Relaxed structures: amorphous SiO2/HfO2 with an oxide layer of 50% Pr and 50% Ta

Each slab has the added oxide between SiO2 below and HfO2 above. Learned potentials melted, quenched and relaxed it. DFT then relaxed only its middle, for up to 12 steps.

A slab (Hf24O112Pr4Si24Ta4), relaxed in r2SCAN:
168
Lattice="10.5 0 0 0 10.5 0 0 0 30" pbc="T T F"
O 3.78 10.468 5.332
O 1.109 0.936 5.41
O 9.047 0.356 5.621
O 6.567 9.819 5.59
O 8.426 7.992 5.748
Si 2.573 0.771 6.091
Si 8.095 9.594 6.122
Si 10.237 1.318 6.245
O 6.473 6.124 6.247
O 10.096 2.97 6.255
Si 5.128 10.182 6.255
O 3.135 2.263 6.429
O 8.878 5.301 6.494
Si 7.968 6.648 6.604
O 5.051 3.951 6.775
O 5.435 1.147 6.937
O 4.681 8.892 7.141
Si 4.541 2.48 7.226
Si 9.962 4.317 7.218
Si 5.628 5.337 7.398
O 0.673 5.413 7.497
O 2.347 10.496 7.527
O 8.275 9.634 7.735
O 10.433 0.871 7.8
O 2.32 7.533 7.916
O 4.578 6.407 8.005
O 7.896 7.128 8.173
Si 3.906 7.888 8.154
Si 0.96 6.769 8.391
O 10.276 7.886 8.379
Si 1.273 0.52 8.631
O 6.603 4.826 8.596
O 9.624 3.639 8.664
Si 8.754 8.41 8.687
O 4.354 2.448 8.832
O 1.87 1.813 9.374
O 2.661 4.3 9.545
O 4.04 8.426 9.701
Si 3.106 2.759 9.799
O 0.835 9.975 9.77
O 1.244 6.43 9.979
Si 9.52 3.826 10.225
Si 6.881 4.883 10.187
O 8.469 8.686 10.22
O 8.496 5.064 10.403
Si 1.738 5.053 10.652
O 8.849 2.509 10.876
O 6.475 3.494 10.933
O 0.41 4.165 10.922
O 6.346 6.069 11.184
Si 3.997 8.95 11.235
O 3.373 2.59 11.389
Si 0.98 9.932 11.387
O 5.271 9.962 11.447
O 2.554 9.607 11.62
Si 8.809 8.553 11.795
O 0.577 0.842 12.04
O 10.399 8.856 11.979
O 2.573 5.017 12.054
Ta 7.656 2.822 12.341
O 8.493 7.085 12.405
O 4.157 7.808 12.405
O 7.802 9.628 12.48
Si 7.183 6.13 12.61
Si 2.855 3.491 12.669
Si 6.309 10.244 12.689
O 6.554 1.361 12.85
O 7.576 4.598 13.095
O 1.374 3.043 13.154
Si 0.302 1.845 13.279
O 9.265 2.401 13.342
O 6.305 6.745 13.806
O 3.853 3.351 13.905
O 5.618 9.61 14.005
Ta 4.689 7.831 14.22
O 0.587 1.124 14.684
O 3.178 8.877 14.998
O 4.064 6.227 15.053
Pr 4.109 2.26 15.856
O 6.329 3.071 15.937
O 5.895 7.932 16.063
O 1.656 3.322 16.184
Pr 2.194 5.594 16.262
O 8.86 1.729 16.364
O 0.999 7.692 16.376
Hf 0.433 1.873 16.499
Pr 5.926 5.498 16.562
Si 7.691 2.794 16.748
Ta 2.215 9 16.654
O 6.706 0.273 16.866
O 8.401 4.25 16.935
O 1.172 0.126 17.038
O 4.021 4.201 17.103
O 3.981 10.481 17.086
Ta 5.669 9.364 17.229
O 3.528 7.639 17.286
Pr 8.662 0.325 18.424
O 7.406 2.498 18.407
O 7.207 8.76 18.509
O 10.145 2.42 18.631
O 2.325 2.173 18.773
O 2.284 5.643 18.765
O 7.45 5.802 18.762
O 9.965 8.928 18.838
O 2.274 9.156 18.832
O 4.789 2.141 18.884
O 4.858 5.772 18.913
O 10.013 5.752 18.883
Hf 8.763 4.075 19.039
O 4.808 9.187 19.045
Hf 3.525 3.895 19.131
Hf 3.461 0.481 19.209
Hf 3.45 7.365 19.283
Hf 8.747 7.373 19.261
O 7.211 0.436 20.258
Hf 0.838 2.172 20.323
Hf 6.163 2.19 20.334
Hf 0.895 5.638 20.391
Hf 6.174 5.698 20.425
Hf 0.79 9.218 20.365
O 7.31 3.922 20.515
Hf 6.217 9.175 20.487
O 2.007 0.43 20.602
O 2.022 3.913 20.584
O 1.959 7.408 20.64
O 10.023 0.453 20.735
O 7.342 7.463 20.744
O 9.991 3.931 20.792
O 4.775 3.951 20.802
O 4.738 0.457 20.866
O 4.786 7.435 20.882
O 9.974 7.406 20.887
O 0.644 2.186 22.503
O 5.897 2.186 22.509
O 0.647 5.682 22.501
O 5.896 5.688 22.51
O 0.646 9.183 22.503
O 5.9 9.183 22.508
O 3.372 2.189 22.705
O 8.617 2.187 22.697
O 3.37 5.69 22.704
O 8.62 5.69 22.696
O 3.369 9.191 22.705
O 8.621 9.187 22.697
Hf 4.485 0.439 22.996
Hf 9.735 0.439 22.985
Hf 4.486 3.941 22.994
Hf 9.734 3.938 22.983
Hf 4.484 7.441 22.995
Hf 9.736 7.438 22.984
Hf 1.898 2.188 24.089
Hf 7.151 2.186 24.091
Hf 1.897 5.686 24.09
Hf 7.153 5.688 24.091
Hf 1.896 9.187 24.091
Hf 7.153 9.185 24.091
O 0.605 0.438 24.458
O 3.045 0.439 24.52
O 5.859 0.437 24.466
O 8.3 0.437 24.512
O 0.604 3.938 24.457
O 3.046 3.938 24.517
O 5.858 3.94 24.466
O 8.299 3.938 24.509
O 0.604 7.438 24.458
O 3.044 7.438 24.518
O 5.857 7.443 24.465
O 8.301 7.436 24.514

A slab (Hf24O112Pr4Si24Ta4), relaxed in r2SCAN:
168
Lattice="10.5 0 0 0 10.5 0 0 0 29" pbc="T T F"
O 0.8 4.905 5.023
O 2.121 7.28 5.007
O 3.674 9.359 5.312
O 4.831 1.484 5.416
O 0.813 2.128 5.368
O 10.127 7.461 5.378
O 3.021 3.514 5.484
Si 0.868 6.426 5.59
O 6.137 9.443 5.647
Si 1.425 3.586 5.771
O 0.05 10.174 5.781
Si 4.831 10.38 5.891
Si 3.241 7.932 5.979
Si 4.372 2.923 6.172
O 5.405 4.219 6.157
O 4.287 6.705 6.163
Si 9.913 8.779 6.331
O 6.742 6.724 6.399
Si 0.687 0.964 6.518
Si 6.857 8.357 6.643
O 8.355 8.876 6.561
Si 5.452 5.758 6.77
O 1.055 6.288 7.209
O 2.126 0.716 7.261
O 1.073 3.748 7.347
O 2.691 8.242 7.496
O 4.603 10.493 7.483
O 10.264 1.556 7.742
O 4.023 2.496 7.715
O 0.096 8.623 7.794
Si 3.498 0.993 8.113
Si 1.317 7.613 8.099
O 6.269 8.581 8.129
O 5.309 5.519 8.377
Si 0.381 2.865 8.501
O 9.902 3.897 9.316
O 3.351 0.715 9.66
O 1.2 2.176 9.739
O 1.303 7.391 9.69
Si 6.57 8.406 9.709
O 3.35 5.873 9.932
Si 4.944 5.893 9.883
O 8.017 7.69 9.955
O 5.448 7.375 10.284
O 6.522 9.863 10.425
Si 2.067 6.388 10.708
Si 10.239 4.439 10.824
O 5.469 4.699 10.845
O 1.212 5.064 10.986
Si 3.458 0.606 11.241
O 9.245 5.649 11.195
Si 0.789 1.786 11.266
Si 8.616 7.154 11.371
O 0.049 0.354 11.493
O 3.22 9.567 11.638
O 4.909 1.059 11.729
O 10.379 3.064 11.771
Si 6.273 0.112 11.858
O 9.678 8.301 11.87
O 2.283 1.538 11.984
O 2.418 7.114 12.102
O 7.42 1.225 12.234
Si 5.402 4.339 12.414
O 7.425 7.005 12.422
Si 10.302 9.621 12.559
O 6.881 3.729 12.803
Si 2.69 8.562 12.785
O 6.097 9.569 13.016
O 4.221 3.509 13.116
O 5.157 5.772 13.246
O 1.216 9.157 13.251
Si 7.301 2.274 13.476
O 9.463 10.213 13.807
O 3.502 8.483 14.148
Ta 7.088 6.254 14.172
O 8.623 2.405 14.426
O 8.766 5.616 14.391
O 6.156 1.841 14.57
O 2.207 4.375 14.608
Pr 2.909 1.929 14.656
Ta 3.991 4.914 14.815
O 0.601 1.981 15.041
Pr 5.896 9.722 15.22
Pr 10.289 4.229 15.344
O 6.131 4.884 15.261
O 6.961 7.645 15.299
Ta 9.66 0.744 15.414
O 4.263 3.366 15.91
O 3.954 0.31 16.02
Pr 2.028 8.171 15.954
O 7.904 0.208 16.093
O 3.833 6.271 16.062
Hf 6.365 3.131 16.248
O 0.465 10.093 16.169
O 0.706 6.253 16.334
O 8.017 4.012 16.991
O 9.551 1.496 17.523
O 5.97 1.704 17.71
O 10.443 4.038 17.668
O 2.33 1.607 17.892
O 5.88 6.863 17.931
O 2.431 9.546 17.905
O 5.913 9.666 17.873
O 5.703 4.308 17.962
O 2.43 6.98 18.02
Hf 4.102 0.461 18.068
O 2.448 4.517 18.062
Hf 0.687 0.332 18.241
Hf 7.741 0.314 18.197
Hf 7.482 5.645 18.21
Ta 0.78 5.749 18.188
O 9.35 6.447 18.175
O 9.389 9.512 18.2
Hf 4.137 5.764 18.283
Hf 9.509 3.088 19.239
Hf 2.373 3.041 19.431
O 7.774 1.914 19.475
Hf 5.911 2.988 19.501
Hf 5.89 8.321 19.461
O 0.566 1.894 19.647
O 4.18 1.931 19.555
Hf 9.335 8.087 19.563
Hf 2.446 8.336 19.563
O 0.679 7.142 19.669
O 7.695 4.431 19.82
O 7.555 7.142 19.754
O 4.173 7.164 19.775
O 4.188 4.442 19.943
O 0.626 4.478 19.938
O 0.789 9.699 19.944
O 4.145 9.723 19.858
O 7.553 9.681 19.935
O 2.412 3.299 21.576
O 5.91 3.3 21.578
O 9.411 3.295 21.581
O 2.412 8.547 21.592
O 5.91 8.548 21.593
O 9.411 8.544 21.591
O 2.412 0.573 21.78
O 5.915 0.573 21.782
O 9.412 0.567 21.785
O 2.411 5.825 21.777
O 5.917 5.825 21.782
O 9.414 5.823 21.778
Hf 0.662 4.71 22.062
Hf 4.163 4.713 22.062
Hf 7.664 4.71 22.066
Hf 0.663 9.958 22.076
Hf 4.162 9.96 22.076
Hf 7.661 9.958 22.078
Hf 2.413 2.049 23.162
Hf 5.913 2.048 23.163
Hf 9.413 2.044 23.164
Hf 2.413 7.291 23.172
Hf 5.914 7.294 23.173
Hf 9.414 7.291 23.172
O 0.665 3.339 23.533
O 4.159 3.341 23.533
O 7.658 3.337 23.535
O 0.663 8.586 23.548
O 4.161 8.586 23.548
O 7.658 8.585 23.549
O 0.663 0.9 23.594
O 4.163 0.902 23.593
O 7.663 0.899 23.598
O 0.662 6.145 23.593
O 4.162 6.146 23.592
O 7.668 6.144 23.596

A slab (Hf24O112Pr4Si24Ta4), relaxed in r2SCAN:
168
Lattice="10.5 0 0 0 10.5 0 0 0 30" pbc="T T F"
O 8.537 1.519 5.419
O 7.318 6.586 5.521
O 7.627 9.33 5.456
O 8.149 4.062 5.694
O 9.685 7.836 5.652
O 0.241 3.421 5.762
O 1.026 5.926 5.926
Si 9.214 2.897 6.079
O 5.529 4.662 6.066
Si 8.112 7.9 6.086
Si 7.677 0.293 6.15
O 2.837 4.144 6.314
Si 7.079 5.138 6.256
Si 0.442 7.311 6.504
O 6.146 0.677 6.584
Si 1.261 4.443 6.563
O 1.574 8.473 6.77
Si 4.309 4.074 6.992
O 4.557 2.524 7.304
O 8.451 0.153 7.568
O 9.367 2.627 7.676
O 7.882 7.853 7.707
O 7.405 5.312 7.848
Si 5.653 1.527 7.903
O 10.353 6.924 7.955
O 3.285 7.091 8.068
O 0.984 4.418 8.183
Si 2.449 8.462 8.154
Si 8.473 1.536 8.436
O 4.376 4.827 8.427
O 7.002 2.208 8.506
O 3.362 9.729 8.502
Si 7.291 6.694 8.696
O 5.745 7.101 8.844
Si 4.351 6.326 9.002
O 5.034 0.915 9.217
O 1.453 8.311 9.445
Si 0.078 7.443 9.478
Si 3.684 0.241 9.722
O 8.915 0.81 9.842
Si 0.919 4.491 9.791
O 2.477 1.296 9.973
O 9.491 8.561 10.006
O 7.98 6.398 10.113
O 0.25 3.036 10.287
O 0.374 5.985 10.264
O 2.349 4.001 10.528
O 6.977 9.569 10.537
Si 8.6 9.848 10.52
O 4 6.44 10.57
Si 1.729 2.484 10.813
O 4.233 9.983 11.035
Si 5.713 9.565 11.591
Si 7.81 5.872 11.675
O 8.471 4.401 11.856
O 6.194 5.657 11.898
Si 4.887 6.604 11.926
O 9.024 10.052 12.065
O 5.484 8.088 12.154
O 1.711 1.92 12.323
O 8.544 6.883 12.672
O 6.079 0.062 12.838
O 9.175 2.143 12.887
O 3.843 6.274 13.093
Si 9.24 0.599 13.245
Si 8.843 3.709 13.303
Si 1.694 1.007 13.648
O 0.245 0.213 13.801
O 10.201 4.417 13.901
O 2.916 0.071 14.047
Pr 10.323 6.774 14.064
O 7.558 3.749 14.281
O 8.264 0.273 14.517
Ta 6.26 0.525 14.664
Si 3.571 5.959 14.654
O 4.918 1.813 14.86
O 1.657 1.921 15.001
O 3.642 4.364 14.957
O 2.032 6.347 15.003
O 4.845 6.574 15.506
O 5.395 9.724 15.622
Pr 5.862 4.012 15.792
O 9.863 8.369 15.767
Pr 1.444 4.073 15.905
Hf 3.282 0.937 15.958
O 6.995 1.623 16.3
O 9.833 5.523 16.322
Pr 10.161 0.147 16.371
O 9.745 2.56 16.459
O 7.288 7.617 16.472
O 2.142 9.86 16.722
Hf 5.472 7.933 16.89
Hf 9.057 7.143 17.137
O 2.488 2.304 17.293
O 7.531 4.691 17.297
O 4.647 1.203 17.542
Ta 9.185 3.923 17.546
O 3.472 7.482 17.569
O 4.13 4.394 17.88
O 8.327 10.443 17.913
Ta 6.555 1.011 17.993
O 0.4 7.581 18.093
Ta 2.063 8.536 18.114
O 0.467 4.356 18.296
O 5.811 9.693 18.323
O 5.672 6.773 18.619
O 0.314 10.127 18.743
O 6.076 2.785 18.793
Hf 3.732 2.637 18.869
Hf 3.797 5.819 19.23
O 8.734 6.82 19.158
O 8.916 3.057 19.271
O 2.857 9.533 19.513
O 2.116 6.945 19.69
Hf 8.889 10.113 19.833
O 2.067 1.749 19.919
O 2.57 4.154 19.877
O 7.276 0.918 20.004
Hf 0.734 3.344 20.065
Hf 0.152 6.776 20.057
Hf 6.752 6.781 20.299
Hf 5.582 9.956 20.329
Hf 1.371 0.022 20.399
Hf 7.176 3.187 20.427
O 7.431 8.793 20.37
O 4.682 1.294 20.628
O 7.57 5.006 20.684
O 4.959 5.182 20.689
O 10.079 1.189 20.752
O 10.317 4.954 20.827
O 4.9 8.201 20.798
O 10.23 8.642 20.764
O 0.874 3.165 22.389
O 6.121 3.17 22.368
O 0.872 6.67 22.392
O 6.119 6.674 22.371
O 0.873 10.172 22.39
O 6.119 10.181 22.367
O 3.592 3.172 22.572
O 8.846 3.167 22.576
O 3.59 6.674 22.568
O 8.847 6.671 22.579
O 3.59 10.174 22.57
O 8.846 10.17 22.574
Hf 4.707 8.425 22.849
Hf 4.709 1.423 22.851
Hf 9.964 1.419 22.871
Hf 4.708 4.924 22.852
Hf 9.961 4.919 22.873
Hf 9.962 8.421 22.873
Hf 2.128 3.17 23.971
Hf 7.369 3.168 23.957
Hf 2.129 6.671 23.971
Hf 7.369 6.672 23.958
Hf 2.128 10.171 23.972
Hf 7.37 10.172 23.955
O 0.833 1.423 24.348
O 6.077 1.428 24.327
O 0.831 4.921 24.348
O 6.076 4.925 24.325
O 0.833 8.423 24.348
O 6.077 8.431 24.321
O 3.277 1.42 24.388
O 8.519 1.418 24.39
O 3.276 4.923 24.386
O 8.515 4.918 24.389
O 3.277 8.421 24.387
O 8.517 8.422 24.391

A slab (Hf24O112Pr4Si24Ta4), relaxed in r2SCAN:
168
Lattice="10.5 0 0 0 10.5 0 0 0 29" pbc="T T F"
O 0.289 7.352 5.211
O 8.168 8.371 5.21
O 5.524 9.154 5.341
O 7.539 0.433 5.37
O 8.546 5.795 5.419
O 2.95 8.216 5.416
O 7.878 3.098 5.745
Si 9.219 7.242 5.744
Si 7.068 9.426 5.812
O 3.415 0.221 6.072
O 9.895 1.526 6.139
O 10.325 4.081 6.117
Si 1.636 7.568 6.138
Si 4.06 9.236 6.071
Si 8.265 1.59 6.247
Si 8.732 4.411 6.238
O 1.94 2.366 6.265
Si 0.412 2.685 6.681
O 2.099 6.208 6.911
Si 2.875 1.327 7.116
O 1.203 8.597 7.328
O 9.375 7.399 7.362
O 7.112 9.356 7.444
O 4.313 8.902 7.622
O 7.849 1.303 7.826
O 4.19 2.051 7.762
O 8.316 4.594 7.782
Si 10.303 8.498 8.125
O 9.588 9.929 8.075
O 1.874 0.763 8.306
O 0.317 2.795 8.31
O 5.764 4.244 8.311
O 3.12 4.274 8.336
Si 2.657 5.803 8.385
Si 8.041 10.284 8.411
Si 4.426 3.384 8.664
O 3.954 6.67 8.841
Si 7.259 4.329 8.96
Si 4.317 8.234 9.077
Si 1.005 1.732 9.342
O 1.527 5.994 9.562
O 0.005 8.125 9.675
O 7.514 2.93 9.754
O 5.803 8.147 9.87
O 7.566 10.082 9.931
O 7.548 5.478 10.09
O 4.491 2.859 10.165
O 3.308 8.786 10.154
O 10.454 0.898 10.283
O 1.868 2.656 10.394
Si 0.654 6.943 10.57
Si 6.603 9.165 10.86
Si 3.281 2.499 11.173
O 9.891 6.143 11.21
Si 7.689 2.788 11.344
Si 8.472 5.447 11.43
O 3.326 0.97 11.605
O 5.428 9.896 11.678
Si 9.831 0.82 11.796
O 8.291 1.368 11.796
O 8.865 3.864 11.776
O 4.97 5.575 11.805
O 1.49 7.444 11.856
Pr 3.878 7.515 11.987
O 6.316 3.188 12.068
O 7.499 8.495 12.051
O 3.587 3.52 12.404
O 9.679 9.791 12.434
Si 4.323 0.182 12.603
Si 5.103 4.204 12.573
O 0.292 1.527 12.843
O 7.626 5.84 12.751
Si 8.397 9.092 13.304
O 3.419 9.532 13.289
O 5.091 1.167 13.562
Pr 1.196 9.009 13.721
Pr 0.585 3.447 13.928
O 5.65 4.41 14.118
O 9.243 8.001 14.191
O 2.911 7.098 14.274
O 7.636 10.071 14.312
O 2.648 2.291 14.427
Ta 7.562 4.745 14.371
O 9.552 5.221 14.353
O 8.036 2.998 14.664
Pr 6.44 1.319 15.227
O 1.206 0.026 15.596
Hf 9.71 6.665 15.729
O 1.097 5.396 15.789
O 0.853 7.927 15.935
Ta 2.449 1.486 15.987
O 7.692 5.628 16.042
Ta 2.677 6.534 15.98
O 0.724 2.67 16.115
O 4.12 0.486 16.202
O 4.008 5.217 16.215
O 3.148 7.955 17.251
Hf 0.539 9.545 17.301
O 9.177 8.295 17.354
O 2.865 2.849 17.459
Hf 0.696 4.105 17.503
O 5.944 3.316 17.551
O 6.271 0.573 17.667
O 9.299 3.258 17.711
O 9.724 5.733 17.654
O 6.028 8.582 17.721
O 9.502 0.346 17.761
O 2.265 0.156 17.935
Hf 4.326 9.768 17.878
Hf 7.716 4.528 18.027
O 2.404 5.442 18.045
O 5.897 5.712 18.023
Ta 4.321 4.524 18.075
Hf 7.77 9.671 18.166
O 0.834 8.306 18.908
Hf 6.01 1.946 19.21
Hf 9.522 1.854 19.246
O 0.844 3.04 19.214
Hf 9.587 7.089 19.239
Hf 2.431 1.729 19.294
Hf 2.467 7.09 19.29
Hf 5.924 7.266 19.308
O 4.26 3.135 19.472
O 7.663 3.066 19.502
O 4.172 8.346 19.512
O 4.314 0.552 19.557
O 7.894 5.778 19.629
O 7.793 8.295 19.593
O 7.779 0.536 19.732
O 4.208 5.786 19.708
O 0.69 0.65 19.826
O 0.706 5.959 19.836
O 2.502 1.728 21.394
O 5.998 1.725 21.392
O 9.501 1.723 21.392
O 2.494 6.977 21.388
O 6.001 6.974 21.39
O 9.503 6.974 21.39
O 6.001 4.448 21.584
O 9.501 4.445 21.579
O 2.499 4.45 21.584
O 2.501 9.702 21.585
O 6 9.698 21.582
O 9.501 9.698 21.581
Hf 0.751 0.318 21.875
Hf 4.251 0.319 21.876
Hf 7.751 0.316 21.875
Hf 0.749 5.568 21.872
Hf 4.25 5.566 21.872
Hf 7.752 5.565 21.873
Hf 2.5 2.983 22.977
Hf 6 2.981 22.975
Hf 9.501 2.981 22.974
Hf 2.499 8.231 22.973
Hf 6 8.231 22.972
Hf 9.501 8.23 22.973
O 0.751 1.69 23.348
O 4.251 1.691 23.349
O 7.75 1.689 23.344
O 0.75 6.939 23.346
O 4.246 6.941 23.339
O 7.752 6.939 23.342
O 0.748 4.132 23.401
O 4.25 4.133 23.402
O 7.752 4.132 23.402
O 0.749 9.382 23.402
O 4.251 9.381 23.402
O 7.749 9.38 23.401

A slab (Hf24O112Pr4Si24Ta4), relaxed in r2SCAN:
168
Lattice="10.5 0 0 0 10.5 0 0 0 30" pbc="T T F"
O 8.62 4.161 5.358
O 0.747 5.16 5.516
O 5.714 4.137 5.55
O 2.702 7.331 5.643
O 5.277 7.773 5.83
O 3.892 2.138 5.978
Si 7.195 4.681 6.028
O 7.341 6.293 5.967
Si 10.064 4.243 6.177
Si 2.022 5.938 6.233
O 3.81 9.864 6.155
O 3.202 4.806 6.266
Si 4.367 3.67 6.4
Si 3.845 8.242 6.397
O 0.061 2.708 6.527
O 7.486 8.92 6.616
Si 6.628 7.547 6.683
O 9.301 0.423 6.796
Si 3.911 0.792 6.936
Si 8.727 9.537 7.447
O 9.757 8.275 7.529
O 7.202 4.192 7.566
O 9.688 4.899 7.629
O 1.394 6.51 7.615
Si 9.943 1.676 7.651
O 2.667 0.768 7.946
O 5.21 1.019 7.932
O 4.679 3.568 7.99
O 3.847 7.892 8.001
O 6.277 7.185 8.25
Si 0.535 7.675 8.336
Si 8.517 4.153 8.486
O 8.979 2.593 8.602
O 1.433 8.998 8.579
O 0.371 0.977 8.782
Si 5.148 2.332 8.918
O 8.257 10.079 8.897
Si 1.675 0.043 8.983
Si 4.896 7.31 9.108
O 4.398 5.867 9.631
O 6.518 2.727 9.746
O 8.47 4.937 9.836
O 10.443 7.169 9.77
O 2.45 3.932 10.031
O 4.137 1.934 10.115
O 4.863 8.317 10.343
Si 8.179 10.161 10.516
O 1.981 0.054 10.57
Si 3.347 5.182 10.623
O 8.254 1.206 10.997
Si 3.248 2.891 11.051
O 9.376 9.225 11.098
Si 7.261 2.46 11.175
Si 9.772 7.679 11.159
O 6.877 9.537 11.202
O 2.349 6.258 11.267
Si 8.908 5.058 11.367
O 8.582 6.644 11.615
O 4.107 4.165 11.706
Si 5.635 8.655 11.73
O 10.478 4.948 11.8
O 8.008 3.784 11.93
Si 1.657 0.618 12.078
O 2.403 2.079 12.119
O 6.152 2.207 12.322
Si 1.117 6.039 12.306
O 6.006 7.221 12.416
O 0.379 7.516 12.356
O 0.139 0.696 12.564
O 4.801 9.463 12.815
O 2.278 10.149 13.239
O 1.743 5.649 13.707
Ta 6.268 3.271 13.9
O 6.111 5.167 14.041
Si 6.075 6.828 14
Hf 3.608 9.147 14.384
Pr 0.099 9.913 14.404
O 4.903 2.449 14.787
O 7.737 2.629 14.765
O 4.741 7.434 14.799
O 7.285 7.487 14.812
O 1.907 8.145 15.037
Ta 1.469 6.265 15.534
O 1.047 1.077 15.761
O 4.156 10.377 15.808
O 1.225 4.226 15.879
O 10.245 6.57 15.897
O 9.012 0.061 16.101
Ta 4.821 1.571 16.598
Hf 8.072 1.752 16.648
Ta 1.197 2.586 16.802
Pr 6.393 8.135 16.798
O 3.166 2.426 16.927
O 6.426 0.236 16.999
O 6.275 2.728 16.985
O 9.749 2.796 17.067
O 2.338 6.216 17.208
O 7.51 6.339 17.777
Pr 9.726 5.386 17.922
Pr 9.966 9.986 18.197
O 4.627 1.223 18.643
O 1.38 4.04 18.601
O 4.792 6.573 18.572
O 10.004 7.662 18.637
O 1.205 1.358 18.654
O 7.765 9 18.656
O 1.566 9.126 18.719
O 8.25 1.205 18.81
O 4.678 4.026 18.798
O 8.014 4.042 18.824
Hf 3.082 5.298 18.822
O 4.703 9.233 18.75
Hf 6.369 5.25 19.017
Hf 6.434 0.017 19.134
Hf 2.964 10.435 19.202
Hf 8.053 2.7 20.249
Hf 1.336 2.754 20.206
O 2.724 6.728 20.152
Hf 0.929 7.792 20.233
Hf 8.379 7.756 20.247
Hf 4.656 2.625 20.295
Hf 4.718 7.861 20.251
O 6.576 6.691 20.411
O 6.352 1.47 20.53
O 2.946 1.441 20.567
O 9.952 3.299 20.638
O 9.9 6.431 20.63
O 2.937 4.007 20.689
O 9.893 9.226 20.728
O 6.375 3.963 20.751
O 3.067 9.223 20.785
O 6.33 9.223 20.766
O 1.17 2.78 22.389
O 4.668 2.785 22.386
O 8.177 2.78 22.389
O 1.173 8.029 22.396
O 4.672 8.034 22.394
O 8.181 8.029 22.397
O 1.169 0.057 22.592
O 4.67 0.059 22.586
O 8.173 0.055 22.59
O 1.171 5.308 22.59
O 4.673 5.312 22.582
O 8.173 5.308 22.586
Hf 2.922 4.197 22.87
Hf 6.422 4.198 22.869
Hf 9.922 4.195 22.874
Hf 2.919 9.446 22.879
Hf 6.42 9.446 22.878
Hf 9.922 9.443 22.883
Hf 1.169 1.535 23.977
Hf 4.669 1.535 23.971
Hf 8.171 1.532 23.975
Hf 1.173 6.78 23.981
Hf 4.674 6.781 23.976
Hf 8.175 6.779 23.98
O 2.919 2.83 24.345
O 6.418 2.829 24.341
O 2.921 0.389 24.401
O 6.418 0.389 24.399
O 9.919 0.387 24.405
O 9.92 2.828 24.35
O 2.926 5.635 24.398
O 6.423 5.635 24.397
O 9.921 5.633 24.402
O 2.921 8.078 24.353
O 6.424 8.077 24.35
O 9.925 8.076 24.359
